Relaxed crystal structures

PbYCuS3 (Pnma), relaxed in r2SCAN:
{"group": "Pnma", "cell": {"a": 10.284, "b": 3.92, "c": 12.97}, "sites": [["Pb", "4c", 0.2186, 0.25, -0.0005], ["Y", "4c", 0.4801, 0.25, 0.2398], ["Cu", "4c", 0.2672, 0.25, 0.7213], ["S", "4c", 0.0948, 0.25, 0.6082], ["S", "4c", 0.2347, 0.25, 0.3257], ["S", "4c", 0.4532, 0.25, 0.6189]]}

NaCuZrS3 (Pnma), relaxed in r2SCAN:
{"group": "Pnma", "cell": {"a": 9.784, "b": 3.705, "c": 12.963}, "sites": [["Na", "4c", 0.2344, 0.25, -0.0005], ["Zr", "4c", 0.4877, 0.25, 0.2477], ["Cu", "4c", 0.2609, 0.25, 0.7198], ["S", "4c", 0.0727, 0.25, 0.6178], ["S", "4c", 0.2389, 0.25, 0.3271], ["S", "4c", 0.4519, 0.25, 0.6207]]}

NaCuTiS3 (Pnma), relaxed in r2SCAN:
{"group": "Pnma", "cell": {"a": 10.283, "b": 3.507, "c": 12.913}, "sites": [["Na", "4c", 0.2057, 0.25, 0.0148], ["Ti", "4c", 0.4204, 0.25, 0.2639], ["Cu", "4c", 0.2908, 0.25, 0.7322], ["S", "4c", 0.1063, 0.25, 0.6356], ["S", "4c", 0.2257, 0.25, 0.3454], ["S", "4c", 0.4719, 0.25, 0.6332]]}

NaCuTiS3 (Cmcm), relaxed in r2SCAN:
{"group": "Cmcm", "cell": {"a": 3.548, "b": 12.905, "c": 9.466}, "sites": [["Na", "4c", 0, 0.75, 0.25], ["Ti", "4a", 0, 0, 0], ["Cu", "4c", 0, 0.4654, 0.25], ["S", "8f", 0, 0.3731, 0.0509], ["S", "4c", 0, 0.0745, 0.25]]}

KCuCrS3 (Cmcm), relaxed in r2SCAN:
{"group": "Cmcm", "cell": {"a": 3.576, "b": 14.24, "c": 9.403}, "sites": [["K", "4c", 0, 0.7501, 0.25], ["Cr", "4a", 0, 0, 0], ["Cu", "4c", 0, 0.468, 0.25], ["S", "8f", 0, 0.3882, 0.0469], ["S", "4c", 0, 0.0648, 0.25]]}

NaCuVS3 (Pnma), relaxed in r2SCAN:
{"group": "Pnma", "cell": {"a": 10.467, "b": 3.464, "c": 12.894}, "sites": [["Na", "4c", 0.192, 0.25, 0.0225], ["V", "4c", 0.3975, 0.25, 0.2709], ["Cu", "4c", 0.3061, 0.25, 0.7391], ["S", "4c", 0.1256, 0.25, 0.645], ["S", "4c", 0.2154, 0.25, 0.3545], ["S", "4c", 0.4845, 0.25, 0.6409]]}

TlCuTiS3 (Pnma), relaxed in r2SCAN:
{"group": "Pnma", "cell": {"a": 10.098, "b": 3.542, "c": 14.283}, "sites": [["Tl", "4c", 0.2229, 0.25, 0.0034], ["Ti", "4c", 0.4318, 0.25, 0.2589], ["Cu", "4c", 0.2804, 0.25, 0.718], ["S", "4c", 0.0844, 0.25, 0.6416], ["S", "4c", 0.2258, 0.25, 0.3207], ["S", "4c", 0.4752, 0.25, 0.6396]]}

KCuPdS3 (C2/m), relaxed in r2SCAN:
{"group": "C2/m", "cell": {"a": 12.678, "b": 6.072, "c": 10.611, "beta": 126.94}, "sites": [["K", "4i", 0.7612, 0, 0.1924], ["Pd", "4f", 0.25, 0.25, 0.5], ["Cu", "4i", 0.0946, 0, 0.1939], ["S", "4i", 0.1164, 0, 0.0045], ["S", "4i", 0.3113, 0, 0.3865], ["S", "4i", 0.0755, 0, 0.3893]]}

CuPdPtS3 (Imm2), relaxed in r2SCAN:
{"group": "Imm2", "cell": {"a": 3.48, "b": 3.491, "c": 18.039}, "sites": [["Cu", "2a", 0, 0, 0], ["Pd", "2a", 0, 0, 0.6651], ["Pt", "2a", 0, 0, 0.3348], ["S", "2b", 0, 0.5, 0.078], ["S", "2b", 0, 0.5, 0.2509], ["S", "2b", 0, 0.5, 0.42]]}

CuBePdS3 (P42mc), relaxed in r2SCAN:
{"group": "P4_2mc", "cell": {"a": 3.464, "c": 16.782}, "sites": [["Cu", "2c", 0, 0.5, 0], ["Be", "2c", 0, 0.5, 0.6577], ["Pd", "2c", 0, 0.5, 0.3225], ["S", "2a", 0, 0, 0.0867], ["S", "2b", 0.5, 0.5, 0.2286], ["S", "2b", 0.5, 0.5, 0.415]]}

CuPdPtS3 (P-4m2), relaxed in r2SCAN:
{"group": "P-4m2", "cell": {"a": 3.517, "c": 17.71}, "sites": [["Cu", "2g", 0, 0.5, 0.0774], ["Pd", "2g", 0, 0.5, 0.758], ["Pt", "2g", 0, 0.5, 0.4142], ["S", "1a", 0, 0, 0], ["S", "2f", 0.5, 0.5, 0.1548], ["S", "2f", 0.5, 0.5, 0.3285], ["S", "1c", 0.5, 0.5, 0.5]]}

CuNiPtS3 (P-4m2), relaxed in r2SCAN:
{"group": "P-4m2", "cell": {"a": 3.433, "c": 17.489}, "sites": [["Cu", "2g", 0, 0.5, 0.0808], ["Ni", "2g", 0, 0.5, 0.7575], ["Pt", "2g", 0, 0.5, 0.4115], ["S", "1a", 0, 0, 0], ["S", "2f", 0.5, 0.5, 0.1626], ["S", "2f", 0.5, 0.5, 0.3224], ["S", "1c", 0.5, 0.5, 0.5]]}
